Relaxed structures: Al0.125Ga0.875N/GaN on AlN(0001)

Each layer is strained to the substrate's lattice, and an alloy is one quasirandom cell.

A superlattice of the two layers (Al4Ga44N48), relaxed in r2SCAN:
96
Lattice="6.204 0 0 -3.102 5.3728 0 0 0 31.3771" pbc="T T T"
N 3.102 3.584 0.643
N 1.514 0.913 0.664
N 4.69 0.913 0.664
N 0 3.541 0.656
Al 0 1.794 1.314
Ga 3.102 1.789 1.312
Ga -1.547 4.476 1.324
Ga 1.547 4.476 1.324
N 0 1.831 3.208
N 3.102 1.792 3.247
N -1.518 4.458 3.269
N 1.518 4.458 3.269
Ga 1.543 0.899 3.911
Ga 4.661 0.899 3.911
Al 0 3.574 3.9
Ga 3.102 3.583 3.924
N 0 3.578 5.789
N 1.549 0.896 5.852
N 4.655 0.896 5.852
N 3.102 3.581 5.863
Ga 0 1.799 6.521
Ga 3.102 1.788 6.533
Ga -1.541 4.473 6.519
Ga 1.541 4.473 6.519
N 0 1.794 8.46
N 3.102 1.787 8.476
N -1.545 4.478 8.464
N 1.545 4.478 8.464
Ga 3.102 3.584 9.137
Ga 1.546 0.895 9.15
Ga 4.658 0.895 9.15
Ga 0 3.579 9.153
N 1.514 0.913 11.1
N 4.69 0.913 11.1
N 0 3.542 11.096
N 3.102 3.586 11.077
Al 0 1.793 11.75
Ga 3.102 1.79 11.746
Ga -1.548 4.477 11.76
Ga 1.548 4.477 11.76
N 0 1.832 13.643
N 3.102 1.792 13.681
N -1.517 4.459 13.705
N 1.517 4.459 13.705
Ga 1.543 0.9 14.347
Ga 4.661 0.9 14.347
Al 0 3.574 14.332
Ga 3.102 3.584 14.358
N 0 3.578 16.223
N 1.548 0.897 16.286
N 4.656 0.897 16.286
N 3.102 3.582 16.293
Ga 0 1.801 16.959
Ga 3.102 1.79 16.966
Ga -1.541 4.473 16.952
Ga 1.541 4.473 16.952
N 0 1.795 18.902
N 3.102 1.79 18.906
N -1.547 4.476 18.897
N 1.547 4.476 18.897
Ga 1.55 0.895 19.581
Ga 4.654 0.895 19.581
Ga 0 3.583 19.588
Ga 3.102 3.584 19.578
N 1.55 0.895 21.525
N 4.654 0.895 21.525
N 0 3.582 21.53
N 3.102 3.583 21.522
Ga 0 1.791 22.208
Ga 3.102 1.792 22.204
Ga -1.552 4.478 22.208
Ga 1.552 4.478 22.208
N 3.102 1.792 24.149
N 0 1.791 24.152
N -1.552 4.477 24.152
N 1.552 4.477 24.152
Ga 1.552 0.896 24.832
Ga 4.652 0.896 24.832
Ga 0 3.582 24.833
Ga 3.102 3.581 24.835
N 1.552 0.896 26.777
N 4.652 0.896 26.777
N 0 3.582 26.777
N 3.102 3.581 26.781
Ga 0 1.791 27.456
Ga 3.102 1.79 27.463
Ga -1.55 4.478 27.461
Ga 1.55 4.478 27.461
N 0 1.79 29.397
N 3.102 1.788 29.41
N -1.549 4.479 29.406
N 1.549 4.479 29.406
Ga 1.547 0.896 30.091
Ga 4.657 0.896 30.091
Ga 0 3.578 30.088
Ga 3.102 3.583 30.082

A superlattice of the two layers (Al3Ga45N48), relaxed in r2SCAN:
96
Lattice="6.204 0 0 -3.102 5.3728 0 0 0 31.3771" pbc="T T T"
N 3.102 1.791 0.63
N 0 1.83 0.652
N -1.517 4.457 0.652
N 1.517 4.457 0.652
Ga 1.55 0.894 1.308
Ga 4.654 0.894 1.308
Al 0 3.582 1.3
Ga 3.102 3.583 1.31
N 1.552 0.896 3.246
N 4.652 0.896 3.246
N 0 3.583 3.187
N 3.102 3.582 3.251
Ga 0 1.8 3.91
Ga 3.102 1.79 3.927
Ga -1.542 4.474 3.915
Ga 1.542 4.474 3.915
N 0 1.794 5.849
N 3.102 1.788 5.869
N -1.546 4.478 5.858
N 1.546 4.478 5.858
Ga 1.546 0.897 6.543
Ga 4.658 0.897 6.543
Ga 0 3.579 6.545
Ga 3.102 3.585 6.53
N 1.514 0.914 8.491
N 4.69 0.914 8.491
N 0 3.542 8.485
N 3.102 3.586 8.468
Al 0 1.794 9.141
Ga 3.102 1.79 9.136
Ga -1.548 4.477 9.148
Ga 1.548 4.477 9.148
N 0 1.833 11.032
N 3.102 1.793 11.069
N -1.517 4.459 11.091
N 1.517 4.459 11.091
Ga 1.543 0.9 11.733
Ga 4.661 0.9 11.733
Al 0 3.575 11.723
Ga 3.102 3.585 11.744
N 0 3.578 13.612
N 1.548 0.897 13.672
N 4.656 0.897 13.672
N 3.102 3.582 13.68
Ga 0 1.8 14.345
Ga 3.102 1.79 14.349
Ga -1.542 4.474 14.339
Ga 1.542 4.474 14.339
N 0 1.794 16.285
N 3.102 1.79 16.289
N -1.548 4.476 16.282
N 1.548 4.476 16.282
Ga 1.55 0.895 16.964
Ga 4.654 0.895 16.964
Ga 0 3.582 16.971
Ga 3.102 3.583 16.962
N 1.55 0.895 18.906
N 4.654 0.895 18.906
N 0 3.582 18.91
N 3.102 3.582 18.904
Ga 0 1.79 19.588
Ga 3.102 1.791 19.584
Ga -1.552 4.477 19.588
Ga 1.552 4.477 19.588
N 0 1.79 21.529
N 3.102 1.791 21.526
N -1.551 4.477 21.528
N 1.551 4.477 21.528
Ga 1.551 0.895 22.208
Ga 4.653 0.895 22.208
Ga 0 3.581 22.208
Ga 3.102 3.581 22.208
N 1.552 0.895 24.15
N 4.652 0.895 24.15
N 0 3.581 24.15
N 3.102 3.581 24.15
Ga 0 1.79 24.83
Ga 3.102 1.79 24.833
Ga -1.551 4.477 24.83
Ga 1.551 4.477 24.83
N 0 1.79 26.772
N 3.102 1.79 26.776
N -1.551 4.477 26.772
N 1.551 4.477 26.772
Ga 1.55 0.894 27.456
Ga 4.654 0.894 27.456
Ga 0 3.581 27.452
Ga 3.102 3.583 27.455
N 1.549 0.894 29.399
N 4.655 0.894 29.399
N 0 3.582 29.391
N 3.102 3.584 29.399
Ga 0 1.794 30.082
Ga 3.102 1.791 30.071
Ga -1.548 4.475 30.082
Ga 1.548 4.475 30.082
